Relaxed surfaces of NdYCa2Li2F12 (Pc)

Miller indices refer to the conventional cell with roughly a = 5.7 Å, b = 7.3 Å, c = 11.4 Å, beta = 120.0°. A slab's termination, or an adsorbate's site, needn't be the most stable one. Unless it was free, the lattice is the bulk crystal's, which may come from another functional.

A (001) slab (8 Ca, 48 F, 8 Li, 4 Nd and 4 Y atoms), relaxed in r2SCAN with the first 40 atoms held:
72
Lattice="5.7496 0 0 0 7.3537 0 0 0 35.5092" pbc="T T F"
F 3.905 7.31 12.741
F 3.828 3.651 12.807
Li 0.005 2.789 13.183
Li 0.003 6.395 13.183
F 1.944 1.907 13.628
F 1.943 5.477 13.632
F 4.401 1.928 14.637
F 4.399 5.497 14.635
Nd 2.88 0.014 14.841
Y 2.88 3.691 14.841
F 0.645 3.648 15.035
F 0.551 7.308 14.999
F 2.3 1.877 16.261
F 2.297 5.447 16.26
Ca 0.005 1.885 16.505
Ca 0.007 5.508 16.502
F 4.167 3.724 16.681
F 4.185 0.06 16.78
F 1.033 0.043 17.722
F 0.956 3.703 17.787
Li 2.88 0.959 18.164
Li 2.882 4.564 18.164
F 4.82 1.877 18.612
F 4.821 5.446 18.609
F 1.527 1.856 19.616
F 1.528 5.426 19.618
Y 0.008 3.663 19.822
Nd 0.008 7.339 19.822
F 3.428 0.045 19.98
F 3.523 3.705 20.015
F 5.174 1.907 21.241
F 5.177 5.477 21.242
Ca 2.884 1.845 21.483
Ca 2.882 5.468 21.486
F 1.295 3.63 21.662
F 1.313 7.293 21.76
F 3.91 7.31 22.703
F 3.833 3.651 22.768
Li 0.009 2.789 23.145
Li 0.008 6.395 23.145
F 1.826 7.35 7.893
Li 2.998 1.364 8.503
F 4.869 1.935 8.493
F 4.863 5.429 8.502
Li 2.997 5.994 8.512
F 1.569 2.046 9.537
F 1.57 5.29 9.538
Nd 0.169 0.004 9.599
F 3.547 0.01 9.834
Y 5.694 3.679 9.881
F 3.561 3.67 10.193
F 5.201 1.815 11.134
F 5.209 5.569 11.139
F 1.435 7.306 11.537
Ca 2.913 1.836 11.597
Ca 2.91 5.44 11.602
F 1.22 3.63 11.695
F 1.937 1.893 23.506
F 1.941 5.483 23.508
F 4.365 1.92 24.571
F 4.368 5.484 24.559
Y 2.81 3.692 24.822
Nd 2.907 0.014 24.861
F 0.582 3.647 24.86
F 0.58 7.284 24.909
F 2.17 1.837 26.128
F 2.19 5.517 26.127
Ca 5.686 5.36 26.446
Ca 5.675 2.003 26.473
F 4.116 3.687 26.529
F 4.457 0.01 26.727
F 0.648 3.685 27.659

A (001) slab (8 Ca, 48 F, 8 Li, 4 Nd and 4 Y atoms), relaxed in r2SCAN with the first 36 atoms held:
72
Lattice="5.7496 0 0 0 7.3537 0 0 0 34.5013" pbc="T T F"
F 3.905 7.31 12.741
F 3.828 3.651 12.807
Li 0.005 2.789 13.183
Li 0.003 6.395 13.183
F 1.944 1.907 13.628
F 1.943 5.477 13.632
F 4.401 1.928 14.637
F 4.399 5.497 14.635
Nd 2.88 0.014 14.841
Y 2.88 3.691 14.841
F 0.645 3.648 15.035
F 0.551 7.308 14.999
F 2.3 1.877 16.261
F 2.297 5.447 16.26
Ca 0.005 1.885 16.505
Ca 0.007 5.508 16.502
F 4.167 3.724 16.681
F 4.185 0.06 16.78
F 1.033 0.043 17.722
F 0.956 3.703 17.787
Li 2.88 0.959 18.164
Li 2.882 4.564 18.164
F 4.82 1.877 18.612
F 4.821 5.446 18.609
F 1.527 1.856 19.616
F 1.528 5.426 19.618
Y 0.008 3.663 19.822
Nd 0.008 7.339 19.822
F 3.428 0.045 19.98
F 3.523 3.705 20.015
F 5.174 1.907 21.241
F 5.177 5.477 21.242
Ca 2.884 1.845 21.483
Ca 2.882 5.468 21.486
F 1.295 3.63 21.662
F 1.313 7.293 21.76
F 1.465 0.003 7.93
F 1.372 3.613 7.992
Li 2.767 1.225 8.421
Li 2.785 4.752 8.456
F 4.706 1.827 8.614
F 4.729 5.345 8.607
F 1.476 1.829 9.746
Y 5.738 3.613 9.739
F 1.482 5.409 9.731
Nd 5.748 7.292 9.711
F 3.409 0.015 10.064
F 3.482 3.677 10.101
F 5.141 1.883 11.257
F 5.141 5.481 11.257
Ca 2.879 1.837 11.483
Ca 2.873 5.476 11.482
F 1.243 3.616 11.741
F 1.266 7.276 11.82
F 3.861 3.646 22.831
F 3.946 7.299 22.764
Li 0.003 2.757 22.893
Li 0.013 6.341 22.899
F 1.976 1.916 23.658
F 1.973 5.482 23.659
F 4.439 1.917 24.622
F 4.44 5.48 24.624
Nd 2.959 0.016 24.858
Y 2.943 3.693 24.865
F 0.666 7.337 25.136
F 0.74 3.668 25.165
F 2.295 1.886 26.277
F 2.297 5.477 26.276
Ca 0.028 1.849 26.364
Ca 0.027 5.492 26.37
F 4.466 0.003 26.746
F 4.42 3.679 26.678

A (100) slab (12 Ca, 72 F, 12 Li, 6 Nd and 6 Y atoms), relaxed in r2SCAN with the first 44 atoms held:
108
Lattice="7.3537 0 0 0 11.4995 0 0 0 30.5269" pbc="T T F"
Li 0.959 2.88 12.367
Li 4.564 2.879 12.368
Li 2.789 8.629 12.368
Li 6.395 8.629 12.367
F 3.724 0.952 12.741
F 3.63 6.702 12.741
F 0.06 1.029 12.806
F 7.293 6.779 12.806
F 0.045 4.18 13.749
F 7.308 9.929 13.749
F 3.705 4.163 13.848
F 3.648 9.913 13.848
Ca 1.885 0.007 14.028
Ca 5.508 0.003 14.028
Ca 1.845 5.753 14.028
Ca 5.468 5.756 14.028
F 1.877 2.299 14.271
F 5.446 2.296 14.27
F 1.907 8.045 14.27
F 5.477 8.049 14.271
F 0.043 0.547 15.526
F 3.703 0.643 15.493
F 7.31 6.297 15.526
F 3.651 6.392 15.493
Y 3.663 2.879 15.688
Nd 7.339 2.879 15.688
Nd 0.014 8.628 15.688
Y 3.691 8.629 15.688
F 1.907 4.399 15.891
F 5.477 4.398 15.894
F 1.877 10.148 15.894
F 5.447 10.149 15.891
F 1.856 1.942 16.901
F 5.426 1.943 16.903
F 1.928 7.692 16.903
F 5.497 7.691 16.901
Li 0.959 0.007 17.348
Li 4.564 0.007 17.349
Li 2.789 5.756 17.349
Li 6.395 5.757 17.348
F 3.63 3.83 17.721
F 3.724 9.58 17.721
F 7.293 3.906 17.786
F 0.06 9.656 17.786
F 3.671 3.513 7.848
F 3.683 9.263 7.848
F 7.347 1.574 8.783
F 0.006 7.324 8.783
F 3.653 1.228 8.977
Ca 5.347 2.785 9.029
F 3.701 6.978 8.977
Ca 2.006 8.534 9.029
Ca 1.995 2.806 9.065
Ca 5.358 8.556 9.065
F 5.539 5.023 9.388
F 1.856 5.063 9.379
F 1.815 10.773 9.388
F 5.498 10.812 9.379
Nd 7.345 0.024 10.647
F 0.089 3.444 10.609
F 3.701 3.447 10.649
Nd 0.009 5.774 10.647
F 3.653 9.197 10.649
F 7.265 9.194 10.609
Y 3.681 5.676 10.687
Y 3.672 11.426 10.687
F 1.882 1.471 10.948
F 5.442 1.49 10.935
F 1.912 7.24 10.935
F 5.472 7.221 10.948
F 1.856 4.817 12.006
F 5.442 4.798 12.01
F 1.911 10.547 12.01
F 5.498 10.567 12.006
F 3.706 1.222 18.836
F 3.647 6.972 18.836
Ca 1.862 2.921 18.934
Ca 5.467 2.912 18.926
Ca 1.887 8.662 18.926
Ca 5.492 8.671 18.934
F 0.022 1.443 18.997
F 7.332 7.193 18.997
F 1.823 5.206 19.397
F 5.581 5.217 19.391
F 1.772 10.967 19.391
F 5.531 10.955 19.397
F 3.69 3.567 20.335
F 3.664 9.317 20.335
Y 3.691 5.699 20.648
Y 3.663 11.449 20.648
F 0.012 3.555 20.697
F 7.341 9.304 20.697
Nd 7.339 0.176 20.931
Nd 0.014 5.925 20.931
F 2.055 1.578 20.99
F 5.299 1.574 20.996
F 2.055 7.323 20.996
F 5.299 7.327 20.99
Li 1.366 3.002 22.026
Li 5.995 3.006 22.019
F 1.944 4.871 22.034
F 5.437 4.874 22.032
Li 1.358 8.756 22.019
Li 5.988 8.752 22.026
F 1.917 10.624 22.032
F 5.41 10.621 22.034
F 0.001 1.834 22.638
F -0.001 7.584 22.638

A (10-2) slab (12 Ca, 72 F, 12 Li, 6 Nd and 6 Y atoms), relaxed in r2SCAN with the first 44 atoms held:
108
Lattice="7.3537 0 0 0 11.5042 0 0 0 30.4559" pbc="T T F"
F 7.308 4.723 12.739
F 0.045 10.475 12.739
F 3.648 4.801 12.803
F 3.705 10.553 12.803
Li 2.789 2.877 13.174
Li 6.395 2.877 13.173
Li 0.959 8.629 13.173
Li 4.564 8.629 13.174
F 1.907 0.936 13.62
F 5.477 0.938 13.622
F 1.877 6.691 13.622
F 5.447 6.688 13.62
F 1.907 4.232 14.631
F 5.477 4.235 14.628
F 1.877 9.987 14.628
F 5.446 9.985 14.631
Y 3.663 0 14.835
Nd 7.339 -0.001 14.835
Nd 0.014 5.751 14.835
Y 3.691 5.752 14.835
F 3.63 2.236 15.029
F 7.293 2.33 14.995
F 3.724 7.988 15.029
F 0.06 8.083 14.995
F 1.856 0.581 16.253
F 5.426 0.583 16.253
F 1.928 6.335 16.253
F 5.497 6.333 16.253
Ca 1.845 2.876 16.495
Ca 5.468 2.878 16.492
Ca 1.885 8.63 16.492
Ca 5.508 8.628 16.495
F 3.651 4.464 16.674
F 3.703 10.216 16.674
F 7.31 4.445 16.773
F 0.043 10.197 16.773
F 0.045 1.847 17.717
F 7.308 7.599 17.717
F 3.705 1.925 17.782
F 3.648 7.677 17.782
Li 0.959 0 18.152
Li 4.564 0.001 18.153
Li 2.789 5.753 18.153
Li 6.395 5.752 18.152
F 7.165 1.808 7.731
Li 5.517 1.153 7.808
F 3.722 1.448 7.923
F 3.682 6.94 8.012
Li 2.608 0.04 8.494
Li 2.386 5.707 8.522
Li 4.967 5.704 8.529
F 1.99 3.864 8.578
F 5.354 3.858 8.565
F 5.454 9.348 8.556
F 1.923 9.528 8.558
F 1.728 7.101 9.611
F 1.873 1.347 9.679
F 5.476 1.405 9.7
Nd 0.023 2.874 9.703
F 5.644 7.044 9.651
Y 3.685 8.549 9.665
Y 3.673 2.84 9.758
Nd 7.339 8.718 9.842
F 3.674 5.156 10.019
F 3.621 10.814 10.019
F 0.028 5.143 10.124
F 7.341 10.952 10.16
F 1.959 3.467 11.233
F 5.454 3.48 11.217
F 1.878 9.196 11.247
F 5.407 9.201 11.231
Ca 5.466 0.007 11.459
Ca 1.834 5.743 11.502
Ca 5.527 5.728 11.51
Ca 1.845 11.498 11.511
F 3.706 7.306 11.58
F 3.64 1.569 11.677
F 7.298 1.628 11.787
F 0.048 7.382 11.829
F 1.928 3.819 18.629
F 5.485 3.809 18.629
F 1.89 9.541 18.664
F 5.431 9.531 18.663
F 1.873 1.335 19.536
F 5.459 1.336 19.539
F 1.933 7.086 19.644
F 5.474 7.09 19.648
Nd 0.007 2.877 19.836
Y 3.686 2.882 19.806
Nd 0.012 8.588 19.795
F 7.318 5.205 19.893
Y 3.692 8.533 19.881
F 3.722 10.816 20.032
F 0.053 10.911 19.993
F 3.653 5.069 20.132
F 1.932 3.412 21.189
F 5.423 3.421 21.189
Ca 1.9 0.026 21.264
Ca 5.533 0.026 21.264
F 1.941 9.305 21.281
F 5.478 9.307 21.283
Ca 1.714 5.714 21.463
Ca 5.631 5.719 21.476
F 0.025 1.259 21.722
F 3.703 1.295 21.678
F 3.691 7.076 21.734
F 0.017 7.284 21.652
F 0 4.895 22.594

A (011) slab (8 Ca, 48 F, 8 Li, 4 Nd and 4 Y atoms), relaxed in r2SCAN with the first 27 atoms held:
72
Lattice="5.7496 0 0 -0.0047 12.382 0 0 0 27.2933" pbc="T T F"
F 2.292 5.126 11.726
F 5.164 11.398 11.835
Ca 0.002 4.967 11.919
Ca 2.874 11.166 11.93
Li 2.877 3.07 12.146
Y 0.003 1.2 12.406
Nd 2.876 7.408 12.429
F 0.546 7.245 12.474
F 3.518 1.07 12.555
F 4.816 3.236 13.12
F 1.939 9.508 13.231
F 1.285 12.082 13.472
F 4.18 5.876 13.617
F 1.523 2.411 13.703
Li 0 10.39 13.676
F 4.396 8.708 13.847
F 3.824 11.205 14.146
F 1.028 5.108 14.163
F 5.173 1.135 14.708
Ca 2.878 0.934 14.846
F 2.295 7.372 14.77
Ca 0 7.181 14.922
Li 2.876 5.296 15.162
Nd 0.003 3.384 15.364
Y 2.876 9.591 15.387
F 3.423 3.292 15.506
F 0.641 9.411 15.467
F 1.541 10.307 7.911
F 4.398 4.362 7.984
Li 5.224 6.022 8.032
F 0.446 0.81 8.085
F 3.529 6.802 8.127
F 5.143 9.067 8.927
Ca 0.056 2.802 9.023
F 2.339 2.909 8.985
Ca 2.915 8.983 9.027
F 0.773 5.098 9.082
Nd 0.08 11.319 9.358
Y 2.913 5.128 9.484
F 3.517 11.281 9.519
Li 2.895 1.174 9.678
F 4.738 1.165 10.223
F 1.909 7.234 10.157
F 4.254 3.77 10.604
F 1.363 9.824 10.624
F 1.53 0.322 10.726
F 4.437 6.418 10.672
Li 0 8.267 10.71
F 0.958 2.899 11.2
F 3.899 9.053 11.176
F 4.799 5.508 16.06
F 1.981 11.615 16.053
F 1.317 1.809 16.524
F 4.175 8.095 16.546
Li 0.033 0.186 16.69
F 1.5 4.646 16.681
F 4.369 10.757 16.673
F 4 0.957 16.97
F 1.052 7.17 17.082
F 5.002 3.506 17.694
F 2.232 9.445 17.656
Li 2.848 7.384 17.777
Ca 2.753 3.252 18.025
Ca 5.682 9.367 17.959
Y 5.686 5.611 18.227
F 0.625 11.625 18.285
Nd 2.907 11.801 18.312
F 3.503 5.701 18.376
F 5.443 7.514 19.219
F 2.689 1.429 19.287
F 1.26 4.409 19.345
F 4.192 10.347 19.384
